Relaxed crystal structures

Ca3In4O9 (C2/m), relaxed in r2SCAN+rVV10:
{"group": "C2/m", "cell": {"a": 10.686, "b": 3.187, "c": 12.236, "beta": 101.84}, "sites": [["Ca", "2a", 0, 0, 0], ["Ca", "4i", 0.5595, 0, 0.2876], ["In", "4i", 0.7667, 0, 0.1292], ["In", "4i", 0.8503, 0, 0.4359], ["O", "4i", 0.9036, 0, 0.2812], ["O", "4i", 0.6356, 0, 0.9467], ["O", "4i", 0.1429, 0, 0.1659], ["O", "4i", 0.2036, 0, 0.4033], ["O", "2d", 0, 0.5, 0.5]]}

MnIn4ON4 (Cmc21), relaxed in r2SCAN+rVV10:
{"group": "Cmc2_1", "cell": {"a": 3.516, "b": 30.139, "c": 5.661}, "sites": [["In", "4a", 0, 0.068, 0], ["Mn", "4a", 0, 0.265, 0.0061], ["In", "4a", 0, 0.4658, -0.0009], ["In", "4a", 0, 0.6685, 0.0076], ["In", "4a", 0, 0.8631, -0.0015], ["N", "4a", 0, 0.0685, 0.3809], ["O", "4a", 0, 0.2646, 0.3794], ["N", "4a", 0, 0.4662, 0.3804], ["N", "4a", 0, 0.6713, 0.3839], ["N", "4a", 0, 0.8639, 0.3799]]}

Li3Ir3In2 (P-4m2), relaxed in r2SCAN+rVV10:
{"group": "P-4m2", "cell": {"a": 4.381, "c": 6.173}, "sites": [["Ir", "1a", 0, 0, 0], ["Ir", "1b", 0.5, 0.5, 0], ["Ir", "1c", 0.5, 0.5, 0.5], ["Li", "1d", 0, 0, 0.5], ["In", "2g", 0, 0.5, 0.2495], ["Li", "2g", 0, 0.5, 0.7596]]}

Li5IrPd4In6 (F-43m), relaxed in r2SCAN+rVV10:
{"group": "F-43m", "cell": {"a": 12.825}, "sites": [["Ir", "4a", 0, 0, 0], ["Ir", "4b", 0.5, 0.5, 0.5], ["Pd", "4c", 0.25, 0.25, 0.25], ["Pd", "4d", 0.75, 0.75, 0.75], ["Li", "24f", 0.2465, 0, 0], ["Pd", "24g", -0.0037, 0.25, 0.25], ["Li", "16e", 0.1274, 0.1274, 0.1274], ["In", "16e", 0.3705, 0.3705, 0.3705], ["In", "16e", 0.6237, 0.6237, 0.6237], ["In", "16e", 0.8798, 0.8798, 0.8798]]}

Li5IrPt4In6 (F-43m), relaxed in r2SCAN+rVV10:
{"group": "F-43m", "cell": {"a": 12.834}, "sites": [["Ir", "4a", 0, 0, 0], ["Ir", "4b", 0.5, 0.5, 0.5], ["Pt", "4c", 0.25, 0.25, 0.25], ["Pt", "4d", 0.75, 0.75, 0.75], ["Li", "24f", 0.2454, 0, 0], ["Pt", "24g", -0.0046, 0.25, 0.25], ["Li", "16e", 0.1288, 0.1288, 0.1288], ["In", "16e", 0.3705, 0.3705, 0.3705], ["In", "16e", 0.6233, 0.6233, 0.6233], ["In", "16e", 0.8805, 0.8805, 0.8805]]}

Li5RhPd4In6 (F-43m), relaxed in r2SCAN+rVV10:
{"group": "F-43m", "cell": {"a": 12.831}, "sites": [["Pd", "4a", 0, 0, 0], ["Pd", "4b", 0.5, 0.5, 0.5], ["Rh", "4c", 0.25, 0.25, 0.25], ["Rh", "4d", 0.75, 0.75, 0.75], ["Li", "24f", 0.2473, 0, 0], ["Pd", "24g", -0.0013, 0.25, 0.25], ["Li", "16e", 0.1277, 0.1277, 0.1277], ["In", "16e", 0.3693, 0.3693, 0.3693], ["In", "16e", 0.6257, 0.6257, 0.6257], ["In", "16e", 0.8775, 0.8775, 0.8775]]}

Li10RhIrPd8In12 (F-43m), relaxed in r2SCAN+rVV10:
{"group": "F-43m", "cell": {"a": 12.824}, "sites": [["Ir", "4a", 0, 0, 0], ["Pd", "4b", 0.5, 0.5, 0.5], ["Pd", "4c", 0.25, 0.25, 0.25], ["Rh", "4d", 0.75, 0.75, 0.75], ["Li", "24f", 0.2454, 0, 0], ["Pd", "24g", -0.0045, 0.25, 0.25], ["Li", "16e", 0.1276, 0.1276, 0.1276], ["In", "16e", 0.3699, 0.3699, 0.3699], ["In", "16e", 0.6249, 0.6249, 0.6249], ["In", "16e", 0.8793, 0.8793, 0.8793]]}

Li4RhIrPd8Ag6In12 (F-43m), relaxed in rev-vdW-DF2:
{"group": "F-43m", "cell": {"a": 13.054}, "sites": [["Ir", "4a", 0, 0, 0], ["Pd", "4b", 0.5, 0.5, 0.5], ["Pd", "4c", 0.25, 0.25, 0.25], ["Rh", "4d", 0.75, 0.75, 0.75], ["Ag", "24f", 0.2467, 0, 0], ["Pd", "24g", -0.0048, 0.25, 0.25], ["Li", "16e", 0.127, 0.127, 0.127], ["In", "16e", 0.3676, 0.3676, 0.3676], ["In", "16e", 0.6263, 0.6263, 0.6263], ["In", "16e", 0.8785, 0.8785, 0.8785]]}

Li9MgIrPd7In6 (P2), relaxed in r2SCAN+rVV10:
{"group": "P2", "cell": {"a": 6.309, "b": 6.271, "c": 10.049, "beta": 108.47}, "sites": [["Ir", "1a", 0, -0.0008, 0], ["Li", "1a", 0, 0.5007, 0], ["Li", "1c", 0.5, -0.0024, 0], ["Pd", "1c", 0.5, 0.5018, 0], ["Li", "2e", 0.1725, 0.0061, 0.3286], ["Pd", "2e", 0.1651, 0.4984, 0.3286], ["Pd", "2e", 0.6701, -0.0007, 0.3409], ["Pd", "2e", 0.6617, 0.4975, 0.3238], ["In", "2e", 0.3316, 0.2445, 0.1625], ["In", "2e", 0.8346, 0.7563, 0.1645], ["Li", "2e", 0.3371, 0.7506, 0.1677], ["Li", "2e", 0.8303, 0.248, 0.167], ["In", "1d", 0.5, 0.7382, 0.5], ["In", "1b", 0, 0.2562, 0.5], ["Li", "1d", 0.5, 0.2637, 0.5], ["Mg", "1b", 0, 0.7385, 0.5]]}

Li3IrPd4Cd4In4 (Fm-3m), relaxed in rev-vdW-DF2:
{"group": "Fm-3m", "cell": {"a": 13.016}, "sites": [["Ir", "4a", 0, 0, 0], ["Ir", "4b", 0.5, 0.5, 0.5], ["Pd", "8c", 0.25, 0.25, 0.25], ["Pd", "24d", 0, 0.25, 0.25], ["Li", "24e", 0.2456, 0, 0], ["Cd", "32f", 0.1235, 0.1235, 0.1235], ["In", "32f", 0.3739, 0.3739, 0.3739]]}

Li3IrPd4Zn4In4 (Fm-3m), relaxed in rev-vdW-DF2:
{"group": "Fm-3m", "cell": {"a": 12.654}, "sites": [["Ir", "4a", 0, 0, 0], ["Ir", "4b", 0.5, 0.5, 0.5], ["Pd", "8c", 0.25, 0.25, 0.25], ["Pd", "24d", 0, 0.25, 0.25], ["Li", "24e", 0.2345, 0, 0], ["Zn", "32f", 0.1225, 0.1225, 0.1225], ["In", "32f", 0.374, 0.374, 0.374]]}

Li3IrPd4Cd4In4 (Fm-3m), relaxed in r2SCAN+rVV10:
{"group": "Fm-3m", "cell": {"a": 12.93}, "sites": [["Ir", "4a", 0, 0, 0], ["Ir", "4b", 0.5, 0.5, 0.5], ["Pd", "8c", 0.25, 0.25, 0.25], ["Pd", "24d", 0, 0.25, 0.25], ["Li", "24e", 0.2461, 0, 0], ["Cd", "32f", 0.1238, 0.1238, 0.1238], ["In", "32f", 0.374, 0.374, 0.374]]}

Li3IrPd4Cd4In4 (P4/mmm), relaxed in r2SCAN+rVV10:
{"group": "P4/mmm", "cell": {"a": 4.539, "c": 13.094}, "sites": [["Ir", "1a", 0, 0, 0], ["Li", "1c", 0.5, 0.5, 0], ["In", "4i", 0, 0.5, 0.1244], ["Li", "2g", 0, 0, 0.2497], ["Pd", "2h", 0.5, 0.5, 0.2465], ["Cd", "4i", 0, 0.5, 0.3765], ["Pd", "1b", 0, 0, 0.5], ["Pd", "1d", 0.5, 0.5, 0.5]]}

Li3IrPd4Cd4In4 (P-43m), relaxed in r2SCAN+rVV10:
{"group": "P-43m", "cell": {"a": 6.462}, "sites": [["Ir", "1a", 0, 0, 0], ["Pd", "1b", 0.5, 0.5, 0.5], ["Pd", "3c", 0, 0.5, 0.5], ["Li", "3d", 0.5, 0, 0], ["In", "4e", 0.2498, 0.2498, 0.2498], ["Cd", "4e", 0.7503, 0.7503, 0.7503]]}
